Relaxed structures from a DFT study of the N vacancy at the threading mixed (a+c) dislocation in AlN (P63mc)

They can include metastable forms and reference structures, such as a clean host or a free molecule. Learned potentials proposed many of the starting structures, and made any amorphous part.

The defect in the dipole's cell (Al336N335, charge -1), relaxed in r2SCAN:
671
Lattice="18.421 -18.8895 1.8583 18.7425 18.8895 -2.6399 0 0 9.9566" pbc="T T T"
N 22.895 11.656 -1.535
N 16.709 11.76 -1.464
Al 27.483 7.228 -1.399
N 19.832 11.704 -1.411
Al 25.934 9.85 -1.261
N 21.582 14.377 -1.258
Al 13.483 9.974 -1.191
N 18.522 14.428 -1.203
N 15.429 14.511 -1.236
Al 24.432 7.202 -1.076
Al 26.072 4.564 -1.042
Al 15.103 7.224 -1.014
Al 22.871 9.871 -0.993
Al 24.461 12.519 -1.008
Al 18.251 7.228 -0.89
Al 21.362 7.205 -0.91
Al 16.644 9.941 -0.947
Al 19.779 9.902 -0.886
Al 15.139 12.67 -0.924
N 20.418 17.104 -0.937
N 17.348 17.178 -0.89
Al 27.911 1.993 -0.772
Al 16.829 4.528 -0.807
Al 19.953 4.525 -0.775
Al 23.035 4.517 -0.845
Al 18.299 12.61 -0.771
Al 21.407 12.572 -0.806
Al 24.849 1.839 -0.685
Al 34.528 1.024 -0.574
Al 31.42 1.198 -0.624
Al 18.676 1.826 -0.588
Al 21.765 1.82 -0.613
Al 29.606 -0.566 -0.511
Al 20.102 15.29 -0.539
Al 17.039 15.35 -0.517
Al 26.657 -0.825 -0.42
N 31.871 4.675 -0.276
Al 18.937 18.022 -0.224
Al 9.445 0.456 -0.071
Al 33.409 3.704 -0.058
Al 28.616 -3.506 -0.037
N 7.094 4.409 -0.017
Al 6.561 0.779 0.064
Al 3.509 0.871 0.084
Al 13.175 -3.682 0.238
N 28.984 4.63 0.344
N 8.827 7.085 0.28
Al 30.323 -6.106 0.386
Al 5.432 3.537 0.394
N 10.39 9.889 0.399
N 10.375 4.267 0.47
N 27.436 7.243 0.481
N 8.723 -4.673 0.642
Al 8.623 3.435 0.599
N 11.962 7.115 0.628
N 25.895 9.877 0.624
Al 11.764 -6.377 0.717
Al 7.189 6.203 0.69
N 13.512 9.955 0.73
N 7.172 -7.281 0.801
Al 30.555 3.856 0.756
N 26.056 4.549 0.84
N 24.413 7.206 0.812
Al 29.015 6.389 0.901
N 15.121 7.206 0.899
N 22.848 9.888 0.9
N 24.412 12.559 0.88
Al 10.252 -9.027 0.987
Al 10.275 -3.879 1.01
N 13.676 4.417 0.952
N 23.044 4.506 1.048
Al 10.362 6.127 1.023
N 18.264 7.221 1.016
N 21.362 7.204 0.986
N 16.658 9.943 0.964
N 19.775 9.912 1.015
N 15.151 12.687 0.99
N 32.735 -1.468 1.05
N 27.947 1.933 1.115
N 16.85 4.506 1.102
N 19.97 4.513 1.126
Al 27.468 8.999 1.051
N 18.284 12.631 1.133
N 21.373 12.6 1.091
Al 8.743 -6.421 1.213
N 5.832 -4.58 1.18
Al 32.486 -3.282 1.23
N 24.871 1.817 1.216
Al 11.93 8.982 1.157
N 34.53 1.071 1.333
N 31.427 1.381 1.271
N 12.5 1.615 1.324
N 15.603 1.769 1.307
N 18.696 1.807 1.315
N 21.785 1.804 1.288
Al 25.98 6.335 1.315
Al 13.496 11.807 1.309
N 29.588 -0.568 1.368
Al 27.625 3.723 1.394
Al 13.552 6.27 1.401
Al 15.062 9.044 1.444
Al 24.404 8.98 1.379
N 20.034 15.328 1.359
N 16.932 15.373 1.373
N 7.803 -1.973 1.507
N 20.511 -0.904 1.518
N 23.592 -0.901 1.493
N 26.664 -0.851 1.474
Al 12.158 3.447 1.531
Al 22.923 6.304 1.546
N 4.743 -1.837 1.623
N 11.319 -1.333 1.633
N 14.347 -0.992 1.633
N 17.43 -0.913 1.561
Al 24.614 3.624 1.638
Al 16.705 6.329 1.589
Al 19.83 6.32 1.632
Al 18.208 9.029 1.585
Al 21.324 8.993 1.56
Al 16.673 11.747 1.615
Al 22.907 11.651 1.554
N 22.324 -14.389 1.719
N 19.211 -14.333 1.748
Al 7.391 -3.753 1.74
N 19.225 -3.611 1.743
N 22.315 -3.617 1.708
N 25.436 -3.596 1.745
Al 34.332 -0.747 1.728
Al 15.317 3.592 1.708
Al 21.545 3.613 1.746
Al 19.821 11.694 1.667
N 18.875 18.061 1.672
Al 31.34 -0.513 1.847
N 9.417 0.485 1.792
Al 18.445 3.622 1.768
N 33.384 3.789 1.813
Al 21.552 14.358 1.826
Al 15.254 14.471 1.769
N 16.15 -14.269 1.915
N 20.925 -11.688 1.875
N 24.07 -11.744 1.921
N 22.534 -9.025 1.919
N 20.92 -6.318 1.861
N 24.04 -6.328 1.879
N 16.164 -3.631 1.861
N 28.636 -3.507 1.879
Al 23.37 0.914 1.922
Al 26.475 0.976 1.864
Al 29.574 1.337 1.922
Al 18.456 14.4 1.872
Al 18.861 -17.964 1.986
N 17.828 -11.645 1.985
N 19.418 -8.993 1.957
N 25.676 -9.042 2.022
N 17.83 -6.307 1.958
N 27.187 -6.283 2.021
Al 4.408 -3.645 2
N 6.568 0.816 1.953
Al 14.126 0.84 2.005
N 3.525 0.898 1.982
Al 17.193 0.904 1.983
Al 20.277 0.91 1.963
N 16.334 -8.98 2.138
N 13.148 -3.758 2.105
Al 28.292 -1.673 2.146
Al 33.038 2.008 2.081
Al 20.378 17.077 2.137
Al 20.735 -15.293 2.233
N 14.771 -6.341 2.189
Al 19.008 -1.799 2.198
Al 22.09 -1.801 2.162
Al 25.183 -1.773 2.157
Al 11.176 0.525 2.176
Al 17.305 17.128 2.186
Al 17.669 -15.245 2.328
N 14.763 -11.608 2.265
N 30.389 -6.17 2.308
Al 15.941 -1.82 2.279
Al 9.488 -1.481 2.337
Al 6.354 -1.018 2.291
N 5.452 3.569 2.301
Al 22.468 -12.619 2.425
Al 17.729 -4.504 2.448
Al 20.795 -4.507 2.36
Al 23.905 -4.503 2.362
Al 12.897 -1.968 2.397
Al 3.262 -0.922 2.361
Al 19.37 -12.578 2.464
Al 20.973 -9.904 2.508
Al 24.093 -9.936 2.536
N 13.261 -8.976 2.459
Al 19.393 -7.2 2.518
Al 22.49 -7.215 2.473
Al 27.072 -4.434 2.462
N 8.637 3.437 2.49
N 30.418 3.722 2.526
Al 17.892 -9.88 2.625
Al 25.627 -7.206 2.554
N 11.712 -6.346 2.596
N 7.211 6.213 2.598
Al 16.313 -12.536 2.662
N 11.722 -11.603 2.683
Al 27.235 -9.956 2.713
Al 16.337 -7.203 2.696
Al 14.713 -4.552 2.655
Al 8.197 1.596 2.652
Al 5.119 1.742 2.669
Al 2.041 1.805 2.687
Al 28.786 -7.134 2.769
N 10.147 -3.665 2.78
Al 31.958 4.612 2.839
N 28.952 6.36 2.781
Al 14.834 -9.857 2.892
N 10.201 -9.001 2.868
Al 30.308 -4.347 2.921
N 10.415 6.12 2.946
N 27.419 8.976 2.934
Al 13.292 -7.212 3.018
N 32.163 -3.438 3.039
Al 7.096 4.371 3.046
Al 13.292 -12.488 3.059
N 8.687 -6.366 3.092
Al 11.704 -4.558 3.111
N 11.967 8.956 3.075
N 25.926 6.304 3.202
N 13.531 11.813 3.226
Al 11.784 -9.861 3.278
N 27.525 3.655 3.261
N 13.583 6.248 3.312
Al 8.795 7.074 3.341
N 24.367 8.964 3.268
N 12.142 3.452 3.424
N 22.883 6.282 3.441
N 15.086 9.038 3.355
N 22.892 11.657 3.444
Al 10.26 -7.254 3.46
N 24.548 3.587 3.53
Al 29.085 4.611 3.458
N 16.704 6.313 3.495
N 19.806 6.304 3.533
N 18.207 9.032 3.49
N 21.306 8.988 3.456
Al 10.348 9.878 3.466
N 16.687 11.781 3.529
N 7.288 -3.667 3.606
N 34.235 -0.767 3.61
N 15.298 3.568 3.615
N 21.496 3.584 3.646
Al 10.417 4.299 3.554
Al 27.482 7.229 3.579
N 19.826 11.709 3.567
N 31.316 -0.57 3.717
N 18.411 3.596 3.672
Al 11.945 7.134 3.69
Al 25.933 9.851 3.718
N 21.571 14.38 3.72
N 15.329 14.581 3.693
Al 8.839 -4.63 3.761
N 23.316 0.88 3.824
N 26.422 0.941 3.767
N 29.539 1.283 3.813
Al 13.483 9.976 3.793
N 18.492 14.436 3.771
N 18.872 -17.936 3.888
Al 7.218 -7.264 3.899
N 4.335 -3.598 3.891
N 14.099 0.803 3.901
N 17.156 0.869 3.882
N 20.23 0.877 3.864
Al 26.069 4.566 3.937
Al 24.43 7.204 3.903
N 28.224 -1.71 4.045
N 33.018 2.041 3.96
Al 13.652 4.464 4.013
Al 15.102 7.226 3.964
Al 22.869 9.872 3.986
Al 16.635 9.953 4.036
Al 24.46 12.519 3.97
N 20.411 17.107 4.037
N 20.749 -15.267 4.135
N 18.962 -1.833 4.096
N 22.041 -1.832 4.063
N 25.13 -1.804 4.059
Al 32.636 -1.717 4.118
N 11.157 0.553 4.051
Al 23.033 4.518 4.133
Al 18.248 7.232 4.089
Al 21.36 7.207 4.068
Al 19.776 9.906 4.093
Al 15.11 12.728 4.07
N 17.341 17.179 4.082
N 17.672 -15.213 4.222
N 15.898 -1.86 4.175
N 9.43 -1.379 4.238
N 6.294 -0.964 4.193
Al 27.897 2.002 4.21
Al 16.828 4.529 4.171
Al 19.951 4.527 4.203
Al 18.292 12.619 4.209
Al 21.403 12.574 4.172
N 22.475 -12.6 4.327
Al 5.84 -4.601 4.278
N 17.68 -4.534 4.341
N 20.751 -4.532 4.259
N 23.85 -4.531 4.265
N 12.878 -2.023 4.276
N 3.202 -0.875 4.26
Al 24.843 1.841 4.294
N 19.365 -12.559 4.36
N 20.961 -9.899 4.407
N 24.092 -9.939 4.443
N 19.361 -7.212 4.414
N 22.468 -7.229 4.376
N 26.961 -4.476 4.363
Al 34.492 0.986 4.393
Al 31.404 1.207 4.37
Al 12.502 1.684 4.394
Al 15.587 1.802 4.381
Al 18.675 1.827 4.391
Al 21.762 1.821 4.365
Al 20.088 15.293 4.436
Al 16.988 15.357 4.444
N 16.295 -12.511 4.548
N 17.867 -9.873 4.517
N 25.61 -7.233 4.463
N 14.649 -4.588 4.539
Al 29.569 -0.551 4.472
N 8.145 1.658 4.543
Al 17.392 -17.019 4.623
N 27.244 -9.989 4.627
N 16.291 -7.217 4.584
Al 7.747 -2.045 4.606
Al 17.414 -0.889 4.639
Al 20.49 -0.886 4.595
Al 23.568 -0.882 4.572
Al 26.639 -0.824 4.555
N 1.993 1.846 4.585
N 5.076 1.788 4.567
N 28.76 -7.225 4.678
N 29.984 -4.503 4.675
Al 4.706 -1.868 4.701
Al 11.29 -1.211 4.729
Al 14.334 -0.948 4.709
N 31.875 4.676 4.705
Al 19.247 -14.367 4.832
Al 22.344 -14.418 4.794
N 14.794 -9.861 4.777
Al 19.212 -3.594 4.822
Al 22.288 -3.602 4.783
Al 25.379 -3.579 4.817
Al 18.931 18.021 4.755
N 13.248 -12.497 4.937
N 13.234 -7.239 4.902
Al 20.914 -6.306 4.938
Al 16.163 -3.605 4.947
Al 9.444 0.455 4.908
Al 33.409 3.695 4.921
Al 16.209 -14.307 5.007
Al 24.065 -11.755 4.99
Al 20.94 -11.7 4.954
Al 19.431 -8.991 5.039
Al 22.53 -9.022 4.994
Al 17.837 -6.295 5.042
Al 24.021 -6.314 4.951
N 11.618 -4.637 4.979
Al 28.499 -3.522 4.961
Al 6.558 0.778 5.042
N 7.092 4.406 4.961
Al 17.865 -11.659 5.072
Al 25.657 -9.041 5.088
Al 27.157 -6.268 5.076
Al 3.502 0.869 5.062
N 11.736 -9.881 5.16
Al 16.363 -8.978 5.227
Al 13.175 -3.682 5.217
N 10.202 -7.284 5.34
Al 14.792 -6.322 5.283
N 28.976 4.636 5.319
N 8.823 7.078 5.259
Al 14.82 -11.629 5.358
Al 30.263 -6.177 5.392
Al 5.429 3.535 5.373
N 10.376 4.266 5.449
N 10.373 9.869 5.383
N 27.435 7.245 5.459
Al 13.305 -8.988 5.554
N 8.721 -4.672 5.621
Al 8.621 3.435 5.577
N 11.963 7.116 5.607
N 25.895 9.877 5.602
Al 11.763 -6.377 5.695
Al 30.548 3.873 5.729
Al 7.186 6.199 5.669
N 13.514 9.968 5.71
Al 11.781 -11.63 5.782
N 7.17 -7.28 5.78
N 26.056 4.548 5.819
N 24.412 7.206 5.79
N 13.676 4.418 5.931
Al 29.012 6.392 5.879
N 15.121 7.212 5.878
N 22.849 9.887 5.878
N 16.649 9.966 5.944
N 24.414 12.558 5.858
Al 10.251 -9.027 5.965
Al 10.274 -3.879 5.988
N 32.695 -1.591 6.049
N 23.042 4.507 6.026
Al 10.362 6.127 6.002
N 18.26 7.228 5.994
N 21.361 7.205 5.964
Al 27.467 9 6.029
N 19.775 9.913 5.992
N 15.132 12.79 5.988
N 27.945 1.934 6.097
N 16.85 4.508 6.08
N 19.969 4.514 6.104
Al 11.93 8.985 6.133
N 18.291 12.64 6.112
N 21.377 12.599 6.069
Al 8.742 -6.42 6.191
N 5.828 -4.579 6.159
N 24.867 1.818 6.194
N 29.559 -0.569 6.347
N 34.514 1.06 6.289
N 31.431 1.349 6.262
N 12.5 1.615 6.302
N 15.603 1.77 6.285
N 18.696 1.808 6.293
N 21.783 1.805 6.266
Al 25.979 6.335 6.293
Al 13.481 11.839 6.28
N 20.066 15.332 6.334
N 17.031 15.408 6.349
Al 27.625 3.724 6.377
Al 13.553 6.272 6.379
Al 24.404 8.98 6.357
Al 15.06 9.053 6.422
N 17.335 -16.99 6.516
Al 32.324 -3.39 6.515
N 7.801 -1.972 6.485
N 17.428 -0.913 6.539
N 20.508 -0.904 6.496
N 23.584 -0.901 6.472
N 26.646 -0.847 6.451
Al 12.158 3.447 6.509
Al 22.922 6.304 6.524
Al 21.324 8.994 6.538
Al 22.909 11.65 6.532
N 4.739 -1.836 6.601
N 11.318 -1.333 6.612
N 14.346 -0.991 6.611
Al 24.613 3.624 6.616
Al 16.704 6.332 6.567
Al 19.828 6.323 6.61
Al 18.203 9.039 6.56
Al 19.823 11.694 6.645
Al 16.661 11.786 6.584
N 22.321 -14.392 6.698
N 19.205 -14.338 6.727
Al 7.389 -3.752 6.718
N 19.221 -3.611 6.721
N 22.304 -3.618 6.687
N 25.402 -3.599 6.725
Al 34.308 -0.769 6.673
Al 15.317 3.593 6.687
Al 18.444 3.623 6.746
Al 21.543 3.614 6.724
N 18.912 18.075 6.652
N 20.917 -6.319 6.839
N 16.162 -3.631 6.84
Al 31.319 -0.571 6.805
N 9.416 0.486 6.77
Al 26.472 0.978 6.842
N 33.385 3.778 6.793
Al 18.5 14.404 6.848
Al 21.569 14.356 6.804
Al 15.338 14.664 6.825
N 16.147 -14.273 6.893
N 20.923 -11.69 6.854
N 24.068 -11.747 6.899
N 19.417 -8.994 6.936
N 22.531 -9.028 6.898
N 17.829 -6.307 6.937
N 24.03 -6.33 6.857
N 28.507 -3.498 6.858
N 6.567 0.817 6.931
Al 20.276 0.91 6.942
Al 23.368 0.914 6.901
Al 29.58 1.326 6.899
Al 18.846 -17.974 6.966
N 17.827 -11.647 6.964
N 25.67 -9.049 6.999
N 27.165 -6.291 6.993
Al 4.403 -3.645 6.977
Al 14.126 0.841 6.983
N 3.522 0.899 6.96
Al 17.192 0.905 6.961
N 16.334 -8.98 7.116
N 13.148 -3.758 7.083
Al 22.085 -1.801 7.141
Al 25.173 -1.774 7.138
Al 28.264 -1.669 7.13
Al 33.038 1.993 7.059
Al 20.4 17.078 7.116
Al 20.731 -15.296 7.211
N 14.764 -11.608 7.243
N 14.77 -6.342 7.167
Al 19.006 -1.799 7.176
Al 11.176 0.526 7.154
Al 17.35 17.155 7.156
Al 17.662 -15.256 7.304
N 30.311 -6.248 7.3
Al 20.789 -4.508 7.339
Al 23.888 -4.506 7.344
Al 15.94 -1.82 7.257
Al 9.488 -1.481 7.315
Al 6.353 -1.018 7.269
Al 3.259 -0.922 7.338
N 5.451 3.57 7.28
Al 19.367 -12.582 7.442
Al 22.466 -12.621 7.404
N 13.262 -8.976 7.438
Al 17.727 -4.505 7.427
Al 27.019 -4.446 7.449
Al 12.897 -1.968 7.375
Al 20.971 -9.906 7.486
Al 24.088 -9.939 7.515
Al 19.391 -7.201 7.497
Al 22.484 -7.218 7.451
Al 25.615 -7.213 7.528
N 8.636 3.438 7.468
N 30.418 3.717 7.497
Al 16.312 -12.54 7.64
Al 17.891 -9.881 7.604
N 11.713 -6.346 7.574
Al 14.713 -4.552 7.634
Al 30.209 -4.341 7.637
Al 8.196 1.597 7.631
Al 5.117 1.743 7.647
N 7.212 6.216 7.577
N 11.722 -11.603 7.662
Al 27.225 -9.968 7.695
Al 16.336 -7.204 7.674
Al 2.038 1.805 7.664
N 10.202 -9.001 7.846
Al 28.748 -7.166 7.76
N 10.148 -3.665 7.758
Al 31.96 4.606 7.814
N 28.954 6.357 7.76
Al 14.835 -9.857 7.87
N 10.415 6.123 7.924
N 27.42 8.975 7.913
Al 13.294 -12.487 8.038
Al 13.292 -7.213 7.997
Al 7.096 4.373 8.024
N 11.969 8.961 8.049
N 8.688 -6.367 8.07
Al 11.705 -4.558 8.089
N 27.531 3.651 8.244
N 25.928 6.303 8.18
N 24.368 8.963 8.246
N 13.548 11.808 8.197
Al 11.784 -9.861 8.257
N 13.583 6.249 8.29
Al 8.798 7.081 8.321
N 15.088 9.035 8.334
Al 10.261 -7.255 8.438
N 12.141 3.453 8.402
Al 29.091 4.609 8.439
N 22.884 6.28 8.419
N 21.309 8.986 8.434
Al 10.361 9.9 8.446
N 24.551 3.586 8.509
Al 10.417 4.3 8.532
N 16.705 6.312 8.473
N 19.808 6.302 8.511
N 18.213 9.025 8.465
N 7.292 -3.667 8.583
N 34.335 -0.673 8.559
N 15.298 3.568 8.593
N 21.498 3.583 8.624
Al 8.842 -4.631 8.738
N 31.354 -0.606 8.673
N 26.431 0.938 8.746
N 18.412 3.595 8.651
Al 11.944 7.137 8.667
N 20.233 0.877 8.843
N 23.321 0.879 8.803
N 29.558 1.266 8.791
N 18.867 -17.937 8.865
Al 7.219 -7.264 8.877
N 4.346 -3.598 8.868
N 14.1 0.804 8.879
N 17.157 0.869 8.861
N 33.031 2.044 8.943
N 22.048 -1.832 9.042
N 25.146 -1.806 9.041
N 28.249 -1.706 9.031
N 11.158 0.554 9.029
Al 13.652 4.464 8.991
N 20.747 -15.267 9.112
N 18.965 -1.833 9.075
Al 32.805 -1.601 9.107
N 17.669 -15.217 9.197
N 20.759 -4.531 9.238
N 23.874 -4.528 9.249
N 15.899 -1.86 9.153
N 9.433 -1.379 9.216
N 6.3 -0.963 9.171
N 3.216 -0.873 9.238
N 19.365 -12.56 9.338
N 22.475 -12.599 9.306
Al 5.846 -4.602 9.256
N 17.683 -4.534 9.32
N 12.879 -2.023 9.254
N 20.962 -9.899 9.385
N 24.095 -9.936 9.422
N 19.363 -7.211 9.392
N 22.471 -7.227 9.355
N 25.619 -7.227 9.442
N 27.033 -4.47 9.363
Al 12.502 1.685 9.372
Al 15.587 1.802 9.359
N 16.295 -12.514 9.526
N 17.868 -9.874 9.495
N 14.65 -4.588 9.517
N 8.148 1.659 9.521
N 5.081 1.79 9.545
Al 17.38 -17.027 9.594
N 27.25 -9.977 9.61
N 16.291 -7.217 9.562
N 30.233 -4.367 9.565
Al 7.751 -2.046 9.584
Al 17.416 -0.889 9.617
Al 20.495 -0.887 9.574
Al 23.578 -0.884 9.551
N 2.004 1.852 9.563
N 28.784 -7.178 9.677
Al 4.715 -1.868 9.679
Al 11.291 -1.211 9.707
Al 14.335 -0.948 9.687
Al 19.245 -14.369 9.808
Al 22.343 -14.418 9.772
N 14.795 -9.863 9.756
Al 19.216 -3.594 9.801
Al 22.3 -3.602 9.763
Al 25.417 -3.577 9.799
N 13.249 -12.5 9.915
Al 20.94 -11.7 9.932
N 13.234 -7.239 9.881
Al 20.916 -6.306 9.917
Al 24.027 -6.313 9.931
Al 16.165 -3.605 9.925
Al 16.208 -14.312 9.985
Al 24.066 -11.753 9.969
Al 19.431 -8.991 10.017
Al 22.531 -9.021 9.973
Al 17.838 -6.295 10.021
N 11.619 -4.637 9.957
Al 17.864 -11.66 10.05
N 11.736 -9.883 10.138
Al 25.659 -9.037 10.069
Al 27.163 -6.263 10.069
Al 16.363 -8.978 10.206
Al 14.82 -11.631 10.337
N 10.203 -7.285 10.318
Al 14.793 -6.322 10.262
Al 13.306 -8.989 10.532
Al 11.782 -11.632 10.76
N 17.357 -16.969 11.493
